Relaxed surfaces of Rb2NaLiYb4I12 (C2/m)

Miller indices refer to the conventional cell with roughly a = 15.6 Å, b = 9.0 Å, c = 24.2 Å, beta = 95.8°. A slab's termination, or an adsorbate's site, needn't be the most stable one. Unless it was free, the lattice is the bulk crystal's, which may come from another functional.

A (001) slab (24 I, 2 Li, 2 Na, 4 Rb and 8 Yb atoms), relaxed in r2SCAN+rVV10 with the first 24 atoms held:
40
Lattice="8.9747 0 0 4.4874 7.758 0 0 0 37.6804" pbc="T T F"
I 2.242 1.161 11.988
I 6.732 1.161 11.988
I 8.975 5.004 12.029
I 4.487 5.007 12.05
Rb 8.975 2.379 14.524
Rb 8.975 7.655 14.493
I 2.238 1.097 17.05
I 6.737 1.097 17.05
I 8.975 5.048 17.032
I 4.487 5.079 17.067
Na 4.487 2.429 18.84
Na 8.975 2.429 18.84
Yb 6.731 6.308 18.84
Yb 11.218 6.308 18.84
I 2.238 3.761 20.63
I 6.737 3.761 20.63
I 8.975 7.537 20.614
I 4.487 7.568 20.648
Rb 8.975 2.479 23.156
Rb 4.487 4.961 23.188
I 8.975 7.609 25.63
I 2.242 3.697 25.693
I 6.732 3.697 25.693
I 4.487 7.612 25.651
I 4.487 2.433 8.52
I 8.975 2.44 8.519
I 6.764 6.348 8.532
I 11.185 6.348 8.532
Li 8.975 7.643 9.75
Yb 2.266 3.76 10.2
Yb 6.709 3.76 10.2
Yb 4.487 7.575 10.209
Yb 2.266 1.098 27.48
Yb 6.709 1.098 27.48
Yb 8.975 5.041 27.472
Li 4.487 4.974 27.931
I 6.698 6.269 29.148
I 11.252 6.269 29.148
I 4.487 2.425 29.16
I 8.975 2.418 29.161

A (11-2) slab (48 I, 4 Li, 4 Na, 8 Rb and 16 Yb atoms), relaxed in r2SCAN+rVV10 with the first 29 atoms held:
80
Lattice="8.9623 0 0 -2.1275 28.0753 0 0 0 29.4145" pbc="T T F"
I 4.519 0.617 12.45
I 0.01 0.554 12.467
Yb 2.268 2.748 12.684
Yb 6.749 2.769 12.698
I 0.034 4.884 12.772
I 4.506 4.92 12.901
I 0.105 9.234 13.411
I 4.721 9.218 13.353
Yb 6.831 11.453 13.63
Rb 6.903 16.45 13.702
I 4.631 13.634 13.845
I 0.118 13.589 13.851
I 2.319 19.929 14.583
I 6.892 19.938 14.632
Li -0.094 6.695 14.782
Yb 0.132 22.131 14.82
Na 4.613 22.131 14.82
Li 2.485 9.492 14.857
I 2.334 24.324 15.008
I 6.907 24.333 15.057
I 2.273 2.598 15.789
I 6.722 2.553 15.795
Rb 2.323 27.812 15.938
Yb 4.522 4.733 16.01
I 2.285 6.953 16.229
I 6.633 6.968 16.287
I 6.847 11.267 16.739
I 2.357 11.303 16.868
I 2.381 15.633 17.173
I 2.665 16.138 7.598
I 6.862 19.974 8.004
Na 0.377 18.162 8.172
Yb 4.304 18.49 8.424
I 2.246 20.615 8.398
I 4.646 26.716 8.882
Rb 6.795 23.889 9.003
I 0.057 26.658 8.987
Yb 0.01 0.628 9.452
I 6.993 7.435 9.53
I 2.116 2.993 9.576
I 6.874 3.018 9.59
I 2.478 11.424 9.785
Li 0.017 4.765 9.922
I 2.374 7.257 9.896
Yb 4.648 9.275 10.342
Yb 0.24 9.383 10.361
I 6.897 11.541 10.468
Rb 2.351 14.821 11.181
I 0.196 17.864 11.215
I 4.493 17.904 11.353
Rb 2.431 25.29 11.371
Na 6.877 20.138 11.524
I 4.595 22.276 11.516
Yb 2.284 20.229 11.586
I 0.093 22.39 11.626
Yb 4.658 13.508 17.036
Yb 0.082 13.513 17.053
I 6.851 15.657 17.218
I 0.254 21.855 17.829
I 4.479 21.93 17.946
Na 2.389 24.237 18.117
Yb 6.856 24.014 18.309
Rb 0.033 1.031 18.365
I 4.687 26.298 18.408
I 0.085 26.279 18.456
Rb 6.792 19.345 18.86
I 4.443 4.604 19.153
Yb 2.128 6.739 19.278
Yb 6.698 6.84 19.3
I -0.098 4.648 19.65
Li 2.433 11.364 19.707
I -0.005 8.854 19.777
I 4.344 8.711 20.065
I 0.304 13.12 20.101
I 4.504 13.16 20.091
Yb 2.371 15.529 20.227
Rb 2.231 20.409 20.679
I 0.156 17.457 20.775
I 4.472 17.55 20.868
I 7.13 22.783 21.059

A (201) slab (48 I, 4 Li, 4 Na, 8 Rb and 16 Yb atoms), relaxed in r2SCAN+rVV10 with the first 29 atoms held:
80
Lattice="8.9747 0 0 4.4874 26.2088 0 0 0 30.2028" pbc="T T F"
I 2.245 3.791 12.568
I 6.73 3.791 12.568
Rb 4.487 0.98 12.704
Li 8.975 8.069 12.814
I 4.487 14.903 13.201
I 8.975 14.924 13.206
Yb 2.264 12.788 13.671
Yb 6.711 12.788 13.671
I 8.975 10.637 14.147
I 4.487 10.672 14.195
I 4.487 23.797 14.203
I 8.975 23.841 14.188
Yb 6.731 21.686 14.646
Yb 11.218 21.686 14.646
I 4.487 6.491 15.098
I 8.975 6.525 15.146
I 4.487 19.53 15.105
I 8.975 19.574 15.089
Yb 2.264 4.374 15.622
Yb 6.711 4.374 15.622
I 8.975 2.238 16.087
I 4.487 2.259 16.092
Li 8.975 9.093 16.479
Rb 4.487 16.182 16.589
I 6.73 13.371 16.725
I 11.22 13.371 16.725
Rb 8.975 25.168 17.577
I 6.726 22.345 17.689
I 11.224 22.345 17.689
I 4.487 9.363 7.746
I 8.975 9.396 7.774
I 8.975 5.29 8.596
Yb 2.171 7.479 8.684
Yb 6.803 7.479 8.684
I 4.487 5.338 8.94
I 6.753 16.339 9.414
I 11.197 16.339 9.414
Li 4.487 11.342 9.694
Rb 8.975 19.055 9.65
Yb 8.975 14.471 10.197
Rb 8.975 1.959 10.251
I 6.771 25.468 10.404
I 11.179 25.468 10.404
I 2.089 12.147 10.633
I 6.885 12.147 10.633
Na 8.975 23.437 11.058
Na 4.487 23.547 11.137
I 6.71 21.141 11.533
I 11.239 21.141 11.533
I 2.408 8.096 11.615
I 6.567 8.096 11.615
Rb 4.487 18.163 11.573
Yb 4.487 5.816 12.064
Yb 4.487 11.322 17.252
I 2.4 9.061 17.681
I 6.575 9.061 17.681
Na 4.487 20.198 18.249
Na 8.975 20.225 18.223
I 2.08 4.981 18.668
I 6.895 4.981 18.668
I 6.775 17.937 18.664
I 11.174 17.937 18.664
Yb 8.975 2.617 19.096
Rb 8.975 15.005 19.183
Li 4.487 5.64 19.675
I 2.224 0.741 19.825
I 6.751 0.741 19.825
Rb 4.487 24.192 20.01
I 4.487 11.77 20.369
Yb 2.177 9.605 20.633
Yb 6.798 9.605 20.633
I 8.975 11.78 20.811
I 4.487 20.736 21.421
I 4.487 7.717 21.546
I 8.975 7.674 21.494
I 8.975 20.705 21.458
Yb 6.735 18.551 21.622
Yb 11.214 18.551 21.622
I 8.975 16.616 22.485
I 4.487 16.719 22.574

A (010) slab (72 I, 6 Li, 6 Na, 12 Rb and 24 Yb atoms), relaxed in r2SCAN+rVV10 with the first 54 atoms held:
120
Lattice="15.5161 0 0 -2.4291 24.148 0 0 0 29.4018" pbc="T T F"
I 3.836 10.358 12.34
I 9.251 13.79 12.34
Yb 9.077 8.577 12.437
Yb 4.01 15.571 12.437
Yb 3.879 0 12.457
Yb 11.637 0 12.457
I 6.426 1.79 12.452
I 14.184 1.79 12.463
I 6.49 6.853 12.456
I 14.248 6.853 12.458
I -1.161 17.295 12.458
I 6.597 17.295 12.456
I -1.097 22.358 12.463
I 6.661 22.358 12.452
I 11.594 10.358 12.574
I 1.493 13.79 12.574
Na 0 0 14.701
Na 7.758 0 14.701
I 2.619 1.808 14.701
I 10.408 1.773 14.701
Rb -0.05 4.316 14.701
Rb 5.226 4.348 14.701
I 2.575 6.811 14.701
I 10.336 6.79 14.701
Yb 12.945 8.566 14.701
I 0.014 10.323 14.701
I 7.803 10.374 14.701
Li 5.054 10.89 14.701
Li 8.033 13.258 14.701
I 5.284 13.774 14.701
I 13.073 13.825 14.701
Yb 0.141 15.582 14.701
I 10.512 17.337 14.701
I 2.751 17.358 14.701
Rb 7.861 19.8 14.701
Rb 13.137 19.832 14.701
I 10.468 22.34 14.701
I 2.679 22.375 14.701
I 11.594 10.358 16.828
I 1.493 13.79 16.828
Yb 3.879 0 16.945
Yb 11.637 0 16.945
I 14.184 1.79 16.939
I 6.49 6.853 16.946
I 14.248 6.853 16.943
I -1.161 17.295 16.943
I 6.597 17.295 16.946
I -1.097 22.358 16.939
I 6.426 1.79 16.95
Yb 9.077 8.577 16.964
Yb 4.01 15.571 16.964
I 6.661 22.358 16.95
I 3.836 10.358 17.061
I 9.251 13.79 17.061
I 13.565 18.187 7.393
I 8.974 15.146 7.498
I 14.033 1.289 7.621
I 3.905 9.506 7.615
I 6.604 22.562 7.756
I 14.059 7.321 8.018
Yb 11.625 16.251 8.391
Yb 9.221 23.834 8.411
Yb 1.239 8.484 8.526
Rb 13.399 4.192 9.793
I 12.818 13.966 10.017
Rb 0.093 19.717 10.013
I 7.809 10.081 10.077
Rb 5.268 19.86 10.095
Na 0.135 0.172 10.205
I 10.396 1.81 10.201
I 5.349 13.862 10.236
I 2.639 22.354 10.191
Na 5.222 23.961 10.234
Yb 5.179 8.68 10.292
Yb 7.858 15.5 10.325
I 2.759 17.362 10.286
I 2.603 1.94 10.415
Rb 7.835 4.338 10.354
I 10.54 6.661 10.41
I -0.034 10.469 10.406
I 2.636 6.646 10.468
Li 12.724 8.445 10.518
Li -0.114 13.336 10.538
I 10.578 22.175 10.46
I 10.271 17.666 10.658
Yb 11.763 15.603 12.513
Yb 1.337 8.6 12.554
Yb 1.337 8.6 16.848
Yb 11.763 15.603 16.889
I 10.271 17.666 18.744
I 2.636 6.646 18.933
Li 12.724 8.445 18.884
Li -0.114 13.336 18.863
I 10.578 22.175 18.942
I 2.603 1.94 18.986
Rb 7.835 4.338 19.047
I 10.54 6.661 18.992
I -0.034 10.469 18.996
Yb 5.179 8.68 19.11
Yb 7.858 15.5 19.076
I 2.759 17.362 19.115
Na 0.135 0.172 19.197
I 10.396 1.81 19.201
I 5.349 13.862 19.166
I 2.639 22.354 19.211
Na 5.222 23.961 19.168
I 7.809 10.081 19.325
Rb 5.268 19.86 19.307
I 12.818 13.966 19.385
Rb 0.093 19.717 19.389
Rb 13.399 4.192 19.609
Yb 1.239 8.484 20.876
Yb 11.625 16.251 21.011
Yb 9.221 23.834 20.991
I 14.059 7.321 21.384
I 6.604 22.562 21.646
I 14.033 1.289 21.781
I 3.905 9.506 21.787
I 8.974 15.146 21.904
I 13.565 18.187 22.009

A (20-3) slab (48 I, 4 Li, 4 Na, 8 Rb and 16 Yb atoms), relaxed in r2SCAN+rVV10 with the first 34 atoms held:
80
Lattice="8.9747 0 0 -4.4874 31.9004 0 0 0 29.3901" pbc="T T F"
Li 4.487 20.354 12.112
I 0 11.894 12.21
I 2.249 5.554 12.517
I 6.726 5.554 12.517
I -2.127 21.553 12.687
I 2.127 21.553 12.687
Yb 0 14.943 13.024
Yb -2.264 24.546 13.428
Yb 2.264 24.546 13.428
Rb 0 30.264 13.58
I 0 1.995 13.848
I 0 17.963 13.833
I 4.487 18.021 13.823
I 4.487 1.99 13.894
I -2.245 27.542 14.26
I 2.245 27.542 14.26
Na 0 5.069 14.695
Na 4.487 5.069 14.695
I 2.242 14.498 15.13
I 6.732 14.498 15.13
I 0 8.144 15.542
I 4.487 8.149 15.496
I 0 24.018 15.567
I 4.487 24.077 15.557
Rb 4.487 11.775 15.81
Yb -2.224 17.493 15.962
Yb 2.224 17.493 15.962
Yb 4.487 27.096 16.366
I -2.36 20.487 16.703
I 2.36 20.487 16.703
I 2.249 4.584 16.873
I 6.726 4.584 16.873
I 4.487 30.146 17.18
Li 0 21.685 17.278
I 0 13.239 8.029
I 4.487 13.251 8.133
I 2.188 9.496 9.331
I 6.786 9.496 9.331
I 0 3.046 9.639
I 4.487 3.151 9.754
Rb 0 6.696 9.761
Yb 2.197 12.415 9.908
Yb 6.778 12.415 9.908
Yb 0 22.149 10.643
I 2.203 15.494 10.994
I 6.772 15.494 10.994
I -2.187 31.38 11.065
I 2.187 31.38 11.065
I 4.487 24.985 11.322
I 0 25.098 11.282
Rb 4.487 28.836 11.509
Rb 4.487 8.231 11.598
Yb 2.222 2.445 11.662
Yb 6.753 2.445 11.662
I 4.487 12.022 12.229
Li 4.487 14.828 12.287
Li 0 27.071 16.898
I 0 29.89 17.192
Rb 4.487 1.62 17.506
Yb 2.225 7.498 17.556
Yb 6.75 7.498 17.556
Rb 0 13.508 17.665
I 0 17.047 18.1
I 4.487 16.951 18.09
I -2.269 26.497 18.386
I 2.269 26.497 18.386
I 2.21 10.712 18.576
I 6.764 10.712 18.576
Yb 4.487 19.991 18.878
Rb 0 2.976 19.269
Yb -2.272 29.529 19.457
Yb 2.272 29.529 19.457
I 4.487 7.052 19.729
I 0 6.91 19.76
I 2.328 0.577 20.076
I 6.647 0.577 20.076
Na 0 9.755 20.329
Na 4.487 9.912 20.305
I 0 28.745 21.298
I 4.487 28.807 21.368

A (20-3) slab (48 I, 4 Li, 4 Na, 8 Rb and 16 Yb atoms), relaxed in r2SCAN+rVV10 with the first 34 atoms held:
80
Lattice="8.9747 0 0 -4.4874 31.9004 0 0 0 29.3901" pbc="T T F"
Li 4.487 20.354 12.112
I 0 11.894 12.21
I 2.249 5.554 12.517
I 6.726 5.554 12.517
I -2.127 21.553 12.687
I 2.127 21.553 12.687
Yb 0 14.943 13.024
Yb -2.264 24.546 13.428
Yb 2.264 24.546 13.428
Rb 0 30.264 13.58
I 0 1.995 13.848
I 0 17.963 13.833
I 4.487 18.021 13.823
I 4.487 1.99 13.894
I -2.245 27.542 14.26
I 2.245 27.542 14.26
Na 0 5.069 14.695
Na 4.487 5.069 14.695
I 2.242 14.498 15.13
I 6.732 14.498 15.13
I 0 8.144 15.542
I 4.487 8.149 15.496
I 0 24.018 15.567
I 4.487 24.077 15.557
Rb 4.487 11.775 15.81
Yb -2.224 17.493 15.962
Yb 2.224 17.493 15.962
Yb 4.487 27.096 16.366
I -2.36 20.487 16.703
I 2.36 20.487 16.703
I 2.249 4.584 16.873
I 6.726 4.584 16.873
I 4.487 30.146 17.18
Li 0 21.685 17.278
I 0 13.239 8.037
I 4.487 13.245 8.131
I 2.192 9.498 9.337
I 6.783 9.498 9.337
I 0 3.045 9.642
I 4.487 3.144 9.756
Rb 0 6.697 9.768
Yb 2.2 12.415 9.912
Yb 6.775 12.415 9.912
Yb 0 22.135 10.619
I 2.208 15.491 10.998
I 6.767 15.491 10.998
I -2.188 31.384 11.067
I 2.188 31.384 11.067
I 4.487 24.991 11.326
I 0 25.092 11.289
Rb 4.487 28.833 11.5
Rb 4.487 8.238 11.618
Yb 2.222 2.448 11.666
Yb 6.753 2.448 11.666
I 4.487 12.029 12.227
Li 4.487 14.843 12.325
Li 0 27.076 16.895
I 0 29.899 17.192
Rb 4.487 1.639 17.507
Yb 2.224 7.508 17.563
Yb 6.751 7.508 17.563
Rb 0 13.487 17.683
I 0 17.042 18.094
I 4.487 16.96 18.088
I -2.269 26.507 18.387
I 2.269 26.507 18.387
I 2.213 10.692 18.555
I 6.762 10.692 18.555
Yb 4.487 20 18.884
Rb 0 3.042 19.326
Yb -2.272 29.543 19.454
Yb 2.272 29.543 19.454
I 4.487 7.059 19.723
I 0 6.937 19.759
I 2.314 0.589 20.06
I 6.66 0.589 20.06
Na 4.487 9.931 20.349
Na 0 9.796 20.394
I 0 28.763 21.294
I 4.487 28.817 21.363

A (10-1) slab (48 I, 4 Li, 4 Na, 8 Rb and 16 Yb atoms), relaxed in r2SCAN+rVV10 with the first 34 atoms held:
80
Lattice="8.9747 0 0 0 27.4662 0 0 0 30.5" pbc="T T F"
Rb 0 21.154 12.727
I 2.245 18.349 12.809
I 6.73 18.349 12.809
Rb 0 3.771 13.15
I 2.238 0.939 13.226
I 6.737 0.939 13.226
I 0 14.628 13.333
I 4.487 14.687 13.336
I 2.36 10.935 13.687
I 6.614 10.935 13.687
I 0 24.629 13.809
I 4.487 24.644 13.765
I 0 7.215 14.268
I 4.487 7.198 14.281
Li 0 11.983 14.505
Yb 4.487 17.463 14.771
Na 0 0 15.25
Na 4.487 0 15.25
Yb 4.487 10.003 15.729
Li 0 15.483 15.995
I 0 20.251 16.232
I 4.487 20.268 16.219
I 0 2.837 16.691
I 4.487 2.822 16.735
I 2.36 16.531 16.813
I 6.614 16.531 16.813
I 0 12.838 17.167
I 4.487 12.779 17.164
I 2.238 26.527 17.274
I 6.737 26.527 17.274
Rb 0 23.695 17.35
I 2.245 9.117 17.691
I 6.73 9.117 17.691
Rb 0 6.312 17.773
Na 0 23.936 8.804
I 0 15.688 9.215
Yb 0 12.244 9.412
I 4.487 16.678 9.4
I 4.487 26.569 9.837
I 0 26.677 9.939
I 2.722 12.861 10.087
I 6.253 12.861 10.087
I 4.487 9.089 10.397
I 0 9.35 10.371
I 2.244 22.807 10.394
I 6.731 22.807 10.394
Rb 4.487 20.103 10.532
I 2.199 5.37 10.837
I 6.776 5.37 10.837
Rb 4.487 2.632 10.896
Yb 2.294 15.655 11.322
Yb 6.681 15.655 11.322
Li 4.487 11.426 11.803
Yb 2.299 25.638 11.82
Yb 6.675 25.638 11.82
Yb 2.248 7.987 12.231
Yb 6.727 7.987 12.231
Yb 2.245 19.463 18.265
Yb 6.729 19.463 18.265
Yb 2.225 1.834 18.686
Yb 6.75 1.834 18.686
Li 4.487 16.036 18.696
Yb 2.296 11.809 19.181
Yb 6.678 11.809 19.181
Rb 4.487 24.721 19.498
I 2.171 22.063 19.684
I 6.804 22.063 19.684
Rb 4.487 7.323 19.838
I 0 18.088 20.123
I 4.487 18.37 20.101
I 2.176 4.644 20.187
I 6.798 4.644 20.187
I 2.724 14.601 20.414
I 6.251 14.601 20.414
I 4.487 0.757 20.622
I 0 0.88 20.569
I 4.487 10.749 21.082
Yb 0 15.198 21.098
I 0 11.781 21.288
Na 4.487 3.506 21.701
